Relaxed structures from a DFT study of these cases:
- (diisopropylamino)silane adsorbed on a full inhibitor layer of (dimethylamino)trimethylsilane (bound by SiMe3(NMe2) → SiC5H14N* + ½ H2; 2.0 per nm²) on bare W(110)
- the reaction SiH3(NiPr2) → SiH2(NiPr2)* + H* (SiH3(NiPr2) = (diisopropylamino)silane) at a full inhibitor layer of (dimethylamino)trimethylsilane (bound by SiMe3(NMe2) → SiC5H14N* + ½ H2; 2.0 per nm²) on bare W(110)
- (diisopropylamino)silane adsorbed on a full inhibitor layer of (dimethylamino)trimethylsilane (bound by SiMe3(NMe2) → SiC5H14N* + ½ H2; 2.0 per nm²), less one molecule per cell, on bare W(110)
- the reaction SiH3(NiPr2) → SiH2(NiPr2)* + H* (SiH3(NiPr2) = (diisopropylamino)silane) at a full inhibitor layer of (dimethylamino)trimethylsilane (bound by SiMe3(NMe2) → SiC5H14N* + ½ H2; 2.0 per nm²), less one molecule per cell, on bare W(110)

They can include metastable forms and reference structures, such as a clean host or a free molecule. Learned potentials proposed many of the starting structures, and made any amorphous part.

A slab (C21H59N4Si4W84), relaxed in r2SCAN+rVV10 with the first 42 atoms held:
172
Lattice="12.9382 0 0 -5.9863 11.47 0 0 0 30" pbc="T T F"
W 3.862 0.273 6
W 11.586 0.819 6
W 6.373 1.365 6
W 1.159 1.912 6
W 8.883 2.458 6
W 3.669 3.004 6
W -1.545 3.55 6
W 6.179 4.096 6
W 0.965 4.643 6
W 8.69 5.189 6
W 3.476 5.735 6
W -1.738 6.281 6
W 5.986 6.827 6
W 0.772 7.374 6
W 8.497 7.92 6
W 3.283 8.466 6
W -1.931 9.012 6
W 5.793 9.558 6
W 0.579 10.104 6
W -4.635 10.651 6
W 3.09 11.197 6
W 0 0 8.235
W 7.724 0.546 8.235
W 2.51 1.092 8.235
W 10.235 1.639 8.235
W 5.021 2.185 8.235
W -0.193 2.731 8.235
W 7.531 3.277 8.235
W 2.317 3.823 8.235
W 10.042 4.37 8.235
W 4.828 4.916 8.235
W -0.386 5.462 8.235
W 7.338 6.008 8.235
W 2.124 6.554 8.235
W -3.09 7.101 8.235
W 4.635 7.647 8.235
W -0.579 8.193 8.235
W 7.145 8.739 8.235
W 1.931 9.285 8.235
W -3.283 9.832 8.235
W 4.441 10.378 8.235
W -0.772 10.924 8.235
W 3.862 0.275 10.468
W 11.592 0.82 10.463
W 6.366 1.378 10.451
W 1.167 1.911 10.511
W 8.885 2.471 10.469
W 3.663 2.987 10.47
W -1.519 3.573 10.473
W 6.183 4.115 10.467
W 0.958 4.635 10.48
W 8.69 5.189 10.483
W 3.466 5.724 10.479
W -1.747 6.272 10.477
W 5.978 6.831 10.467
W 0.774 7.371 10.501
W 8.486 7.901 10.478
W 3.279 8.465 10.479
W -1.93 9.004 10.458
W 5.808 9.556 10.453
W 0.581 10.105 10.479
W -4.619 10.653 10.461
W 3.073 11.183 10.458
W 10.235 1.662 12.535
W 7.744 0.524 12.641
W 5.067 2.164 12.591
W 7.565 3.256 12.636
W 4.809 4.911 12.598
W 2.112 6.594 12.649
W -3.117 7.079 12.635
W 4.593 7.668 12.61
W -0.593 8.2 12.611
W 7.118 8.764 12.607
W -3.29 9.803 12.574
W 4.407 10.358 12.606
W -0.746 10.925 12.596
W 12.934 0 12.682
W -0.183 2.684 12.694
W 2.319 3.809 12.729
W 9.998 4.381 12.729
W 7.292 6.035 12.727
W 2.564 1.066 12.759
W -0.397 5.426 12.774
W 1.873 9.257 12.811
C 9.402 0.361 14.243
H 2.567 4.037 14.514
H 4.198 10.978 14.471
C -0.272 1.098 14.605
H -0.55 5.355 14.597
H 9.95 1.242 14.662
H 8.028 3.158 14.688
C 9.002 3.758 14.654
H -0.121 2.194 14.794
Si 1.024 4.697 14.816
H 4.968 5.224 14.992
H 11.695 0.889 15.067
N 7 5.79 15.087
H -3.305 7.419 15.073
H -2.836 10.102 15.075
H 9.667 3.069 15.192
H 6.102 3.854 15.161
N 1.882 9.578 15.179
H -1.502 11.257 15.217
N 2.612 0.7 15.251
H 5.706 7.436 15.318
H -4.841 9.478 15.337
H -0.203 9.883 15.254
H 6.142 1.05 15.409
H 4.121 2.173 15.43
H 7.424 7.812 15.392
H 3.842 8.815 15.426
C 5.907 4.879 15.471
H 0.311 8.21 15.466
H 0.504 3.5 15.562
H 2.534 7.614 15.556
C -2.509 11.023 15.568
Si 2.319 11.275 15.645
Si 8.587 5.205 15.73
C 6.677 7.092 15.689
C 0.544 9.247 15.718
Si 0.921 0.407 15.829
H -2.164 6.321 15.837
C 2.835 8.633 15.805
C -3.196 6.664 15.869
C 3.213 1.853 15.951
H 2.514 2.679 15.955
C 7.659 10.063 16.144
C 6.869 0.858 16.194
H 6.589 9.835 16.17
H 3.266 4.57 16.316
N 1.495 5.608 16.316
H -0.271 6.641 16.367
H 7.288 1.82 16.505
H 5.733 4.915 16.553
H -2.465 10.838 16.654
H -1.006 4.323 16.811
H 4.057 6.799 16.795
H 6.639 7.032 16.787
H -3.364 7.19 16.817
H 0.509 9.369 16.808
H 2.829 8.742 16.894
H 3.464 1.59 16.986
H 4.36 10.708 17.019
H 6.379 0.416 17.068
C 2.68 5.119 17.06
C 0.315 6.062 17.089
H -4.837 9.757 17.097
C 3.425 11.251 17.17
H 9.666 0.821 17.404
C 0.57 1.157 17.517
H 0.274 2.202 17.463
C 8.319 4.615 17.5
H 7.636 3.766 17.569
C -0.645 4.973 17.611
C 3.627 6.203 17.595
H -0.282 0.599 17.921
H 1.727 3.352 17.928
H 9.282 4.29 17.907
H 1.301 7.801 17.977
H -1.513 5.463 18.061
H 4.451 5.715 18.121
H 2.929 10.835 18.051
H 1.388 1.054 18.235
C 2.408 4.144 18.212
H 7.943 5.405 18.157
H 3.144 6.867 18.308
C 0.613 7.008 18.253
H -0.186 4.35 18.377
H 3.351 3.683 18.52
H -0.324 7.47 18.574
H 1.999 4.654 19.086
H 1.024 6.48 19.115

A slab (C21H59N4Si4W84), relaxed in r2SCAN+rVV10 with the first 42 atoms held:
172
Lattice="12.9382 0 0 -5.9863 11.47 0 0 0 30" pbc="T T F"
W 3.862 0.273 6
W 11.586 0.819 6
W 6.373 1.365 6
W 1.159 1.912 6
W 8.883 2.458 6
W 3.669 3.004 6
W -1.545 3.55 6
W 6.179 4.096 6
W 0.965 4.643 6
W 8.69 5.189 6
W 3.476 5.735 6
W -1.738 6.281 6
W 5.986 6.827 6
W 0.772 7.374 6
W 8.497 7.92 6
W 3.283 8.466 6
W -1.931 9.012 6
W 5.793 9.558 6
W 0.579 10.104 6
W -4.635 10.651 6
W 3.09 11.197 6
W 0 0 8.235
W 7.724 0.546 8.235
W 2.51 1.092 8.235
W 10.235 1.639 8.235
W 5.021 2.185 8.235
W -0.193 2.731 8.235
W 7.531 3.277 8.235
W 2.317 3.823 8.235
W 10.042 4.37 8.235
W 4.828 4.916 8.235
W -0.386 5.462 8.235
W 7.338 6.008 8.235
W 2.124 6.554 8.235
W -3.09 7.101 8.235
W 4.635 7.647 8.235
W -0.579 8.193 8.235
W 7.145 8.739 8.235
W 1.931 9.285 8.235
W -3.283 9.832 8.235
W 4.441 10.378 8.235
W -0.772 10.924 8.235
W 6.368 1.373 10.447
W 3.859 0.266 10.468
W 11.592 0.818 10.472
W 1.165 1.911 10.515
W 8.885 2.47 10.47
W 3.669 2.981 10.46
W -1.521 3.57 10.473
W 6.186 4.117 10.471
W 0.964 4.639 10.486
W 8.687 5.19 10.482
W 3.482 5.724 10.471
W -1.75 6.268 10.472
W 5.982 6.835 10.467
W 0.77 7.373 10.49
W 8.483 7.899 10.48
W 3.276 8.466 10.483
W -1.936 9.003 10.458
W 5.804 9.558 10.457
W 0.578 10.103 10.478
W -4.625 10.654 10.469
W 3.07 11.183 10.462
W 10.234 1.664 12.541
W 7.732 0.515 12.641
W 5.084 2.151 12.595
W 7.575 3.26 12.637
W 4.809 4.937 12.598
W -3.127 7.074 12.632
W 4.595 7.672 12.616
W -0.598 8.2 12.6
W 7.11 8.766 12.612
W -3.302 9.785 12.583
W 4.402 10.366 12.619
W -0.756 10.916 12.595
W 12.907 0.012 12.706
W -0.199 2.686 12.704
W 2.331 3.813 12.738
W 9.998 4.386 12.727
W -0.402 5.431 12.747
W 7.294 6.032 12.744
W 2.123 6.595 12.67
W 2.56 1.007 12.761
W 1.864 9.254 12.823
H 1.698 2.434 13.734
H 4.04 3.534 13.65
C 9.381 0.345 14.244
H 4.195 10.976 14.48
Si 1.314 5.115 14.614
H -0.381 5.212 14.585
C -0.291 1.203 14.654
H 9.911 1.234 14.666
H 8.045 3.136 14.683
C 9.022 3.733 14.657
H -0.054 2.287 14.852
H 11.669 1.068 15.125
H 4.995 5.203 15.075
N 7.025 5.761 15.135
H -3.323 7.395 15.132
H 9.682 3.035 15.189
H 6.121 3.83 15.19
N 1.859 9.543 15.207
H 7.983 9.479 15.225
H -2.873 10.049 15.176
N 2.57 0.644 15.274
H -0.233 9.817 15.276
H -1.543 11.205 15.31
H 6.111 1.016 15.403
H 5.747 7.413 15.392
H 4.103 2.082 15.462
C 5.938 4.848 15.527
H 2.539 7.594 15.547
H 7.468 7.769 15.491
H 0.307 8.158 15.521
H 3.826 8.804 15.491
C -2.555 10.983 15.649
Si 2.291 11.251 15.641
Si 0.871 0.377 15.828
H 2.478 2.683 15.779
Si 8.613 5.163 15.753
H -2.133 6.271 15.765
C 6.711 7.052 15.763
C 2.811 8.607 15.842
C 0.526 9.204 15.753
C 3.143 1.835 15.924
C -3.159 6.614 15.893
H 6.472 9.827 16.053
C 7.546 10.033 16.057
C 6.838 0.832 16.19
H -0.311 6.375 16.337
H 3.265 4.393 16.354
N 1.438 5.315 16.361
H 7.257 1.798 16.491
H 5.797 4.863 16.614
H -0.939 4.013 16.688
H 3.958 6.664 16.732
H -2.533 10.836 16.742
H 0.492 9.346 16.842
H 6.662 6.965 16.86
H -3.256 7.1 16.871
H 2.773 8.693 16.933
H 3.298 1.66 16.996
H -4.968 9.673 17
H 4.331 10.696 17.025
H 6.352 0.397 17.069
C 2.667 4.939 17.091
C 0.242 5.794 17.082
C 3.394 11.237 17.171
H 9.629 0.808 17.404
C 8.347 4.544 17.517
C -0.692 4.668 17.528
C 0.559 1.047 17.557
H 0.322 2.108 17.57
H 7.625 3.727 17.573
C 3.558 6.094 17.566
H 12.615 0.517 17.932
H 9.295 4.159 17.903
H -1.622 5.096 17.91
H 1.814 3.16 18.026
H 1.131 7.581 17.96
H 4.405 5.675 18.114
H 2.896 10.821 18.052
H 8.018 5.334 18.199
C 0.488 6.753 18.246
H 3.041 6.77 18.243
H 1.372 0.855 18.262
C 2.441 4.005 18.281
H -0.251 4.07 18.326
H 3.405 3.62 18.622
H -0.474 7.168 18.555
H 1.989 4.528 19.125
H 0.923 6.258 19.115

A slab (C16H45N3Si3W84), relaxed in r2SCAN+rVV10 with the first 42 atoms held:
151
Lattice="12.9382 0 0 -5.9863 11.47 0 0 0 25" pbc="T T F"
W 3.862 0.273 6
W 11.586 0.819 6
W 6.373 1.365 6
W 1.159 1.912 6
W 8.883 2.458 6
W 3.669 3.004 6
W -1.545 3.55 6
W 6.179 4.096 6
W 0.965 4.643 6
W 8.69 5.189 6
W 3.476 5.735 6
W -1.738 6.281 6
W 5.986 6.827 6
W 0.772 7.374 6
W 8.497 7.92 6
W 3.283 8.466 6
W -1.931 9.012 6
W 5.793 9.558 6
W 0.579 10.104 6
W -4.635 10.651 6
W 3.09 11.197 6
W 0 0 8.235
W 7.724 0.546 8.235
W 2.51 1.092 8.235
W 10.235 1.639 8.235
W 5.021 2.185 8.235
W -0.193 2.731 8.235
W 7.531 3.277 8.235
W 2.317 3.823 8.235
W 10.042 4.37 8.235
W 4.828 4.916 8.235
W -0.386 5.462 8.235
W 7.338 6.008 8.235
W 2.124 6.554 8.235
W -3.09 7.101 8.235
W 4.635 7.647 8.235
W -0.579 8.193 8.235
W 7.145 8.739 8.235
W 1.931 9.285 8.235
W -3.283 9.832 8.235
W 4.441 10.378 8.235
W -0.772 10.924 8.235
W -1.556 3.553 10.449
W 3.877 0.259 10.458
W 11.588 0.824 10.485
W 6.366 1.381 10.462
W 1.169 1.919 10.461
W 8.883 2.456 10.483
W 3.671 2.989 10.471
W 6.184 4.118 10.476
W 0.947 4.635 10.472
W 8.685 5.183 10.487
W 3.47 5.722 10.474
W -1.741 6.267 10.476
W 5.981 6.832 10.471
W 0.782 7.387 10.482
W 8.489 7.906 10.477
W 3.283 8.47 10.478
W -1.936 9.013 10.465
W 5.804 9.554 10.451
W 0.581 10.107 10.49
W -4.631 10.664 10.477
W 3.074 11.183 10.473
W 10.238 1.622 12.631
W 5.077 2.19 12.601
W 4.833 4.921 12.628
W -0.397 5.473 12.615
W 2.123 6.556 12.626
W -3.104 7.088 12.619
W 4.6 7.663 12.604
W -0.603 8.195 12.623
W 7.135 8.773 12.607
W -3.283 9.802 12.629
W 4.433 10.36 12.625
W -0.76 10.916 12.616
W 0.016 0.003 12.655
W 7.753 0.498 12.659
W 2.532 1.065 12.695
W -0.231 2.724 12.694
W 7.559 3.258 12.662
W 2.357 3.864 12.705
W 9.997 4.377 12.701
W 7.318 6.053 12.751
W 1.877 9.222 12.825
C 9.358 0.262 14.321
H 2.674 1.132 14.49
H -0.213 3.026 14.461
H 2.334 3.807 14.522
H 4.104 10.854 14.549
Si 1.411 2.341 14.565
C 8.97 3.749 14.624
H 7.933 3.266 14.701
H 9.904 1.084 14.845
N 7.246 6.077 15.144
H 9.575 2.999 15.15
H 5.142 5.828 15.158
H -2.68 7.184 15.23
N 1.892 9.306 15.187
H 5.602 0.212 15.336
H 8.04 8.042 15.336
H 12.598 0.159 15.432
H 6.056 4.325 15.391
H 6.272 7.94 15.353
H -0.234 9.321 15.358
H 2.856 7.448 15.464
H 3.951 8.833 15.465
C 6.03 5.387 15.639
H 0.527 7.736 15.552
Si 2.087 11.081 15.57
Si 8.73 5.21 15.746
C 7.194 7.454 15.693
C 2.972 8.484 15.797
C 0.625 8.8 15.782
H 6.59 1.522 15.937
H 1.579 5.142 15.908
C 6.445 0.439 15.991
H 3.767 3.676 16.031
H -1.863 5.865 16.042
C -2.807 6.418 16.004
H -4.749 11.061 16.005
C 0.293 0.036 16.322
N 1.356 2.297 16.296
H 11.519 2.205 16.519
H 5.926 5.506 16.724
H 7.195 7.437 16.793
H 0.218 4.706 16.943
C 1.308 4.753 16.893
H 2.914 8.521 16.891
H 0.634 8.93 16.874
H 6.178 0.181 17.023
C 0.503 1.36 17.044
C 3.449 3.413 17.042
H -2.945 6.931 16.962
H 6.731 10.804 16.984
C 1.925 3.371 17.137
H 4.04 10.85 17.155
C 3.011 11.209 17.209
H 3.876 2.438 17.287
C -0.846 1.978 17.424
H 9.033 0.798 17.486
H 7.624 3.736 17.463
C 8.362 4.54 17.47
H 1.658 5.463 17.648
H 3.856 4.158 17.731
H 9.293 4.126 17.872
H 1.045 1.134 17.974
H 11.51 1.288 18.039
H -0.717 2.904 17.987
H 2.499 10.681 18.018
H 1.674 3.087 18.166
H 8.024 5.308 18.172

A slab (C16H45N3Si3W84), relaxed in r2SCAN+rVV10 with the first 42 atoms held:
151
Lattice="12.9382 0 0 -5.9863 11.47 0 0 0 25" pbc="T T F"
W 3.862 0.273 6
W 11.586 0.819 6
W 6.373 1.365 6
W 1.159 1.912 6
W 8.883 2.458 6
W 3.669 3.004 6
W -1.545 3.55 6
W 6.179 4.096 6
W 0.965 4.643 6
W 8.69 5.189 6
W 3.476 5.735 6
W -1.738 6.281 6
W 5.986 6.827 6
W 0.772 7.374 6
W 8.497 7.92 6
W 3.283 8.466 6
W -1.931 9.012 6
W 5.793 9.558 6
W 0.579 10.104 6
W -4.635 10.651 6
W 3.09 11.197 6
W 0 0 8.235
W 7.724 0.546 8.235
W 2.51 1.092 8.235
W 10.235 1.639 8.235
W 5.021 2.185 8.235
W -0.193 2.731 8.235
W 7.531 3.277 8.235
W 2.317 3.823 8.235
W 10.042 4.37 8.235
W 4.828 4.916 8.235
W -0.386 5.462 8.235
W 7.338 6.008 8.235
W 2.124 6.554 8.235
W -3.09 7.101 8.235
W 4.635 7.647 8.235
W -0.579 8.193 8.235
W 7.145 8.739 8.235
W 1.931 9.285 8.235
W -3.283 9.832 8.235
W 4.441 10.378 8.235
W -0.772 10.924 8.235
W 1.146 1.916 10.449
W 5.804 9.542 10.442
W 3.881 0.283 10.475
W 11.578 0.81 10.464
W 6.375 1.378 10.463
W 8.885 2.459 10.491
W 3.659 3.003 10.471
W -1.539 3.553 10.465
W 6.179 4.102 10.491
W 0.964 4.648 10.469
W 8.687 5.182 10.489
W 3.473 5.731 10.466
W -1.743 6.268 10.478
W 5.982 6.821 10.468
W 0.774 7.389 10.485
W 8.491 7.902 10.478
W 3.277 8.468 10.478
W -1.937 9.018 10.466
W 0.579 10.112 10.499
W -4.633 10.659 10.468
W 3.071 11.185 10.475
W 10.283 1.638 12.609
W -0.186 2.723 12.609
W 2.318 3.83 12.635
W 4.804 4.935 12.62
W -0.408 5.45 12.629
W 2.112 6.553 12.624
W -3.1 7.087 12.623
W 4.592 7.654 12.607
W -0.604 8.185 12.621
W 7.12 8.74 12.597
W -3.282 9.805 12.637
W 4.443 10.331 12.611
W -0.749 10.925 12.627
W -5.972 11.459 12.632
W 7.786 0.506 12.669
W 2.508 1.096 12.668
W 5.059 2.211 12.728
W 7.574 3.257 12.678
W 10 4.374 12.739
W 7.311 6.048 12.751
W 1.88 9.233 12.816
H -4.296 11.271 13.758
C 9.48 0.247 14.292
H 4.355 10.911 14.454
H 5.147 2.249 14.582
H 7.91 3.302 14.735
C 8.942 3.788 14.662
H 10.041 1.11 14.752
Si 3.745 1.335 14.83
H 2.324 3.636 14.987
N 7.213 6.112 15.136
H 9.548 3.043 15.192
H 5.113 5.866 15.153
H -2.707 7.238 15.189
N 1.881 9.351 15.209
H 6.233 7.977 15.302
H 8.002 8.08 15.294
H 6.018 4.362 15.409
H 2.281 7.288 15.39
H 0.112 8.211 15.425
H 3.721 8.312 15.448
H -0.151 9.965 15.42
H 4.374 0.157 15.508
H 0.326 2.255 15.486
C 5.998 5.428 15.641
C 7.153 7.499 15.657
Si 2.535 10.984 15.719
H 6.412 0.867 15.811
Si 8.702 5.27 15.755
C 2.684 8.232 15.771
C 0.511 9.173 15.765
H 0.101 3.962 15.901
C 2.149 3.291 16.03
C -2.848 6.498 15.986
H -1.903 5.951 16.06
N 2.958 2.085 16.194
C 0.648 3.053 16.164
C 7.258 0.649 16.458
H 7.777 1.593 16.657
H 2.043 5.334 16.719
H 5.896 5.563 16.725
H -3.429 10.814 16.725
H 1.039 0.241 16.784
H 3.676 4.638 16.757
H 7.148 7.507 16.757
H 4.657 10.105 16.755
C 2.62 4.43 16.928
H -3.004 7.047 16.922
H 2.633 8.223 16.867
H 0.539 9.171 16.864
C 3.798 10.696 17.08
H 0.372 2.773 17.185
C 1.981 0.068 17.307
H 10.161 0.204 17.396
H 6.896 0.268 17.416
C 2.763 1.375 17.471
H 7.57 3.886 17.532
C 8.338 4.661 17.501
H 4.686 0.408 17.693
H 9.257 4.231 17.911
H 2.485 4.184 17.986
H 3.366 10.216 17.962
H 2.158 2.038 18.098
C 4.073 1.141 18.216
H 8.035 5.467 18.175
H 4.643 2.069 18.295
H -4.222 11.094 18.282
H 3.876 0.763 19.223

A slab (C16H45N3Si3W84), relaxed in r2SCAN+rVV10 with the first 42 atoms held:
151
Lattice="12.9382 0 0 -5.9863 11.47 0 0 0 25" pbc="T T F"
W 3.862 0.273 6
W 11.586 0.819 6
W 6.373 1.365 6
W 1.159 1.912 6
W 8.883 2.458 6
W 3.669 3.004 6
W -1.545 3.55 6
W 6.179 4.096 6
W 0.965 4.643 6
W 8.69 5.189 6
W 3.476 5.735 6
W -1.738 6.281 6
W 5.986 6.827 6
W 0.772 7.374 6
W 8.497 7.92 6
W 3.283 8.466 6
W -1.931 9.012 6
W 5.793 9.558 6
W 0.579 10.104 6
W -4.635 10.651 6
W 3.09 11.197 6
W 0 0 8.235
W 7.724 0.546 8.235
W 2.51 1.092 8.235
W 10.235 1.639 8.235
W 5.021 2.185 8.235
W -0.193 2.731 8.235
W 7.531 3.277 8.235
W 2.317 3.823 8.235
W 10.042 4.37 8.235
W 4.828 4.916 8.235
W -0.386 5.462 8.235
W 7.338 6.008 8.235
W 2.124 6.554 8.235
W -3.09 7.101 8.235
W 4.635 7.647 8.235
W -0.579 8.193 8.235
W 7.145 8.739 8.235
W 1.931 9.285 8.235
W -3.283 9.832 8.235
W 4.441 10.378 8.235
W -0.772 10.924 8.235
W -1.558 3.557 10.446
W 3.883 0.256 10.451
W 11.59 0.825 10.483
W 6.369 1.38 10.466
W 1.176 1.919 10.469
W 8.881 2.457 10.485
W 3.678 2.99 10.465
W 6.184 4.117 10.476
W 0.947 4.634 10.466
W 8.684 5.185 10.488
W 3.466 5.719 10.478
W -1.747 6.267 10.477
W 5.978 6.83 10.47
W 0.781 7.385 10.482
W 8.488 7.904 10.478
W 3.282 8.47 10.479
W -1.936 9.011 10.464
W 5.804 9.553 10.452
W 0.586 10.103 10.489
W -4.632 10.662 10.478
W 3.074 11.183 10.474
W 10.242 1.628 12.618
W 5.081 2.202 12.616
W 4.822 4.917 12.626
W -0.404 5.465 12.608
W 2.117 6.55 12.623
W -3.115 7.079 12.632
W 4.596 7.665 12.603
W -0.61 8.201 12.617
W 7.127 8.761 12.61
W -3.302 9.798 12.625
W 4.441 10.36 12.622
W -0.774 10.91 12.627
W 7.763 0.502 12.67
W 2.525 1.07 12.69
W -0.22 2.729 12.678
W 7.559 3.256 12.663
W 2.335 3.855 12.74
W 9.994 4.381 12.707
W -5.944 11.466 12.667
W 7.304 6.056 12.751
W 1.875 9.228 12.816
H 4.246 0.851 13.695
C 9.403 0.254 14.318
H -0.208 2.737 14.496
H 2.322 3.941 14.522
H 4.199 10.873 14.525
Si 1.409 2.236 14.563
C 8.952 3.775 14.633
H 7.919 3.286 14.708
H 9.953 1.095 14.813
H 5.076 5.717 15.128
N 7.169 6.05 15.134
H -2.816 7.292 15.142
H 9.556 3.032 15.169
N 1.895 9.31 15.193
H 7.874 8.05 15.314
H 6.046 4.25 15.378
H 2.681 7.362 15.426
H 6.114 7.866 15.353
H 3.899 8.643 15.436
H -0.22 9.517 15.375
H 5.837 0.391 15.517
H 0.391 7.86 15.501
H 3.154 0.02 15.585
C 5.977 5.311 15.62
Si 2.249 11.046 15.641
H -0.016 4.597 15.703
Si 8.692 5.254 15.728
C 7.059 7.423 15.682
C 2.897 8.377 15.775
C 0.587 8.902 15.774
C -2.907 6.539 15.938
H -1.937 6.039 16
H 4.142 2.396 16.06
C 6.705 0.506 16.163
H 6.947 1.574 16.178
N 1.386 2.151 16.287
H 11.554 2.426 16.3
C 2.726 0.05 16.588
H 1.476 4.907 16.587
H -4.183 10.937 16.566
C 0.473 4.485 16.675
H 5.854 5.433 16.703
H 7.077 7.409 16.782
H -3.076 7.084 16.874
H 2.857 8.397 16.871
H 0.607 8.983 16.871
C 2.455 1.476 17.05
C 3.732 2.318 17.072
C 0.528 3.025 17.12
H 4.286 10.596 17.06
H 6.442 0.208 17.184
C 3.298 11.038 17.204
C -0.872 2.429 17.266
H -2.554 11.042 17.273
H 3.519 3.329 17.428
H -0.089 5.069 17.408
H 9.433 0.61 17.509
H 7.669 3.792 17.507
C 8.379 4.622 17.476
H 12.126 1.399 17.62
H 4.492 1.874 17.719
H 9.33 4.253 17.874
H -1.471 3.008 17.974
H 2.808 10.526 18.037
H 2.077 1.402 18.078
H 0.99 3.025 18.114
H 8.026 5.4 18.158
